Relaxed structures: Bi8Te3

In Bi8Te3, one Bi atom in 24 (site 4 of 4) was replaced by Fe, In or Sn. All runs used one cell of 33 atoms, in which the atoms and the lattice relaxed.

Bi8Te3 (C2/m), relaxed in r2SCAN+rVV10:
{"group": "C2/m", "cell": {"a": 7.781, "b": 4.47, "c": 22.243, "beta": 97.64}, "sites": [["Bi", "4i", 0.043, 0.5, 0.648], ["Bi", "4i", 0.0947, 0, 0.2778], ["Bi", "4i", 0.1343, 0.5, 0.9104], ["Bi", "4i", 0.1815, 0, 0.5372], ["Te", "2a", 0, 0, 0], ["Te", "4i", 0.2291, 0.5, 0.1661]]}

Bi8Te3 (C2/m), relaxed in rVV10:
{"group": "C2/m", "cell": {"a": 7.94, "b": 4.568, "c": 22.362, "beta": 97.72}, "sites": [["Bi", "4i", 0.0428, 0.5, 0.6475], ["Bi", "4i", 0.0943, 0, 0.277], ["Bi", "4i", 0.1344, 0.5, 0.9097], ["Bi", "4i", 0.1819, 0, 0.5379], ["Te", "2a", 0, 0, 0], ["Te", "4i", 0.2295, 0.5, 0.1678]]}

Fe substituting for Bi (site 4 of 4) in Bi8Te3 (C2/m), 1 in 24, spin-polarized, relaxed in r2SCAN+rVV10:
33
Lattice="0.0178 7.6808 0.0228 6.6784 3.8558 0.0455 -2.3344 -1.3478 -21.9338" pbc="T T T"
Te -0.105 2.496 -21.9
Te 4.34 2.525 -21.879
Te 2.142 6.331 -21.879
Bi -0.094 5.061 -19.87
Bi 4.35 5.069 -19.819
Bi 2.139 8.904 -19.847
Te 2.09 3.763 -18.155
Te -0.068 7.6 -18.147
Te 4.351 7.657 -18.124
Bi -0.389 2.332 -15.575
Bi 4.371 2.882 -15.552
Bi 2.467 6.179 -15.552
Bi 2.136 1.234 -14.199
Bi -0.078 5.068 -14.199
Fe 4.383 5.087 -13.774
Bi -0.129 0.015 -11.972
Bi 2.268 3.866 -11.962
Bi 4.413 7.572 -11.926
Bi -0.014 2.549 -10.273
Bi 2.139 6.388 -10.229
Bi 4.405 10.175 -10.207
Bi -0.012 5.112 -7.808
Bi 4.438 5.119 -7.811
Bi 2.224 8.95 -7.785
Bi -0.036 -0.018 -6.157
Bi 2.208 3.832 -6.151
Bi 4.43 7.669 -6.112
Te 0.016 2.566 -3.686
Te 2.242 6.416 -3.659
Te 4.481 10.25 -3.636
Bi 2.223 1.284 -1.95
Bi 0.009 5.119 -1.95
Bi 4.457 5.13 -1.926

Fe substituting for Bi (site 4 of 4) in Bi8Te3 (C2/m), 1 in 24, spin-polarized, relaxed in rVV10 (doubtful):
33
Lattice="0.003 7.8389 0.0189 6.7932 3.9221 0.0378 -2.3547 -1.3595 -22.0726" pbc="T T T"
Te -0.082 2.565 -22.035
Te 4.429 2.574 -22.016
Te 2.181 6.467 -22.016
Bi 2.178 1.258 -19.968
Bi -0.084 5.176 -19.968
Bi 4.446 5.179 -19.945
Te 2.157 3.858 -18.242
Te -0.073 7.773 -18.222
Te 4.436 7.808 -18.203
Bi -0.434 2.362 -15.648
Bi 4.472 2.963 -15.623
Bi 2.54 6.31 -15.623
Bi 2.172 1.27 -14.261
Bi -0.077 5.165 -14.261
Fe 4.445 5.179 -13.945
Bi -0.18 0.053 -12.089
Bi 2.385 3.989 -12.087
Bi 4.487 7.659 -12.051
Bi 0.039 2.635 -10.356
Bi 2.142 6.542 -10.289
Bi 4.477 10.341 -10.27
Bi 2.247 1.298 -7.873
Bi -0.015 5.215 -7.873
Bi 4.518 5.221 -7.915
Bi -0.043 -0.015 -6.187
Bi 2.264 3.919 -6.189
Bi 4.496 7.811 -6.149
Te 0.012 2.619 -3.752
Te 2.267 6.548 -3.721
Te 4.545 10.447 -3.702
Bi 2.259 1.309 -1.978
Bi 0.001 5.221 -1.978
Bi 4.535 5.231 -1.964

In substituting for Bi (site 4 of 4) in Bi8Te3 (C2/m), 1 in 24, relaxed in r2SCAN+rVV10:
33
Lattice="0.0139 7.7166 0.0268 6.7036 3.8703 0.0536 -2.3572 -1.3609 -22.1862" pbc="T T T"
Bi 2.107 1.218 -20.137
Bi -0.117 5.07 -20.137
Bi 4.34 5.075 -20.093
Te 2.085 3.773 -18.424
Te -0.113 7.625 -18.425
Te 4.336 7.661 -18.398
Bi -0.109 2.507 -15.895
Bi 4.377 2.532 -15.869
Bi 2.156 6.379 -15.869
In 4.363 5.088 -14.395
Bi 2.122 1.232 -14.308
Bi -0.097 5.076 -14.308
Bi -0.107 0.007 -11.956
Bi 2.271 3.881 -11.949
Bi 4.431 7.629 -11.903
Bi -0.013 2.562 -10.306
Bi 2.151 6.415 -10.261
Bi 4.42 10.226 -10.234
Bi 2.22 1.281 -7.803
Bi -0.006 5.136 -7.803
Bi 4.462 5.146 -7.808
Bi -0.035 -0.012 -6.18
Bi 2.224 3.854 -6.161
Bi 4.451 7.7 -6.126
Te 0.017 2.579 -3.692
Te 2.249 6.445 -3.663
Te 4.494 10.296 -3.636
Bi 2.23 1.29 -1.965
Bi 0.007 5.141 -1.965
Bi 4.471 5.151 -1.943
Te 2.233 3.859 0.018
Te 6.695 3.879 0.043
Te 4.481 7.713 0.043

In substituting for Bi (site 4 of 4) in Bi8Te3 (C2/m), 1 in 24, relaxed in rVV10:
33
Lattice="0.0146 7.903 0.0338 6.8662 3.9642 0.0675 -2.449 -1.4139 -22.1917" pbc="T T T"
Bi 2.127 1.23 -20.123
Bi -0.15 5.174 -20.123
Bi 4.415 5.181 -20.07
Te 2.097 3.842 -18.387
Te -0.148 7.787 -18.388
Te 4.405 7.828 -18.354
Bi -0.14 2.551 -15.918
Bi 2.16 6.532 -15.915
Bi 4.473 10.455 -15.881
In 4.409 5.177 -14.418
Bi 2.143 1.241 -14.305
Bi -0.133 5.183 -14.305
Bi -0.106 -0.008 -11.958
Bi 2.319 3.97 -11.945
Bi 4.527 7.824 -11.891
Bi -0.03 2.614 -10.286
Bi 2.191 6.563 -10.217
Bi 4.514 10.466 -10.183
Bi 2.274 1.312 -7.796
Bi -0.006 5.26 -7.796
Bi 4.573 5.272 -7.795
Bi -0.042 -0.017 -6.147
Bi 2.275 3.945 -6.127
Bi 4.552 7.884 -6.08
Te 0.012 2.639 -3.722
Te 2.306 6.6 -3.688
Te 4.605 10.547 -3.654
Bi 2.281 1.319 -1.972
Bi 0.004 5.264 -1.972
Bi 4.577 5.274 -1.941
Te 2.281 3.949 0.025
Te 6.859 3.968 0.056
Te 4.587 7.903 0.056

Sn substituting for Bi (site 4 of 4) in Bi8Te3 (C2/m), 1 in 24, relaxed in r2SCAN+rVV10:
33
Lattice="0.0284 7.7095 0.0257 6.7192 3.8793 0.0514 -2.3578 -1.3613 -22.2206" pbc="T T T"
Bi 2.124 1.23 -20.194
Bi -0.094 5.071 -20.194
Bi 4.373 5.089 -20.159
Te 2.113 3.784 -18.486
Te -0.086 7.631 -18.49
Te 4.373 7.666 -18.464
Bi -0.116 2.498 -15.961
Bi 4.408 2.595 -15.91
Bi 2.23 6.367 -15.91
Bi 2.159 1.257 -14.355
Bi -0.053 5.088 -14.355
Sn 4.426 5.12 -14.31
Bi -0.132 -0.011 -11.967
Bi 2.224 3.848 -11.926
Bi 4.423 7.617 -11.916
Bi -0.047 2.537 -10.298
Bi 2.154 6.408 -10.273
Bi 4.434 10.218 -10.247
Bi 2.21 1.279 -7.808
Bi -0.008 5.121 -7.808
Bi 4.459 5.139 -7.818
Bi -0.045 -0.018 -6.19
Bi 2.224 3.848 -6.159
Bi 4.46 7.697 -6.139
Te 0.026 2.579 -3.681
Te 4.49 2.593 -3.654
Te 2.27 6.439 -3.654
Bi 2.239 1.295 -1.972
Bi 0.02 5.139 -1.972
Bi 4.487 5.155 -1.942
Te 0.003 0.01 -0.005
Te 2.249 3.863 0.02
Te 4.508 7.724 0.046

Sn substituting for Bi (site 4 of 4) in Bi8Te3 (C2/m), 1 in 24, relaxed in rVV10:
33
Lattice="0.043 7.8824 0.0374 6.8908 3.9784 0.0747 -2.4761 -1.4296 -22.1897" pbc="T T T"
Bi 2.122 1.228 -20.129
Bi -0.144 5.153 -20.129
Bi 4.433 5.179 -20.071
Te 2.104 3.834 -18.389
Te -0.13 7.763 -18.393
Te 4.432 7.817 -18.355
Bi -0.161 2.526 -15.974
Bi 4.463 2.622 -15.913
Bi 2.234 6.482 -15.913
Bi 2.145 1.248 -14.328
Bi -0.115 5.162 -14.328
Sn 4.474 5.202 -14.279
Bi -0.129 -0.022 -11.95
Bi 2.269 3.929 -11.913
Bi 4.539 7.806 -11.875
Bi -0.066 2.581 -10.249
Bi 2.2 6.536 -10.214
Bi 4.535 10.448 -10.176
Bi 0.001 5.241 -7.794
Bi 4.584 5.266 -7.784
Bi 2.314 9.192 -7.757
Bi -0.05 -0.022 -6.148
Bi 2.276 3.933 -6.114
Bi 4.579 7.875 -6.073
Te 0.03 2.636 -3.721
Te 2.332 6.586 -3.68
Te 4.644 10.538 -3.642
Bi 2.286 1.321 -1.976
Bi 0.019 5.248 -1.976
Bi 4.598 5.274 -1.938
Te 2.307 3.951 0.032
Te 6.889 3.99 0.068
Te 4.631 7.9 0.068
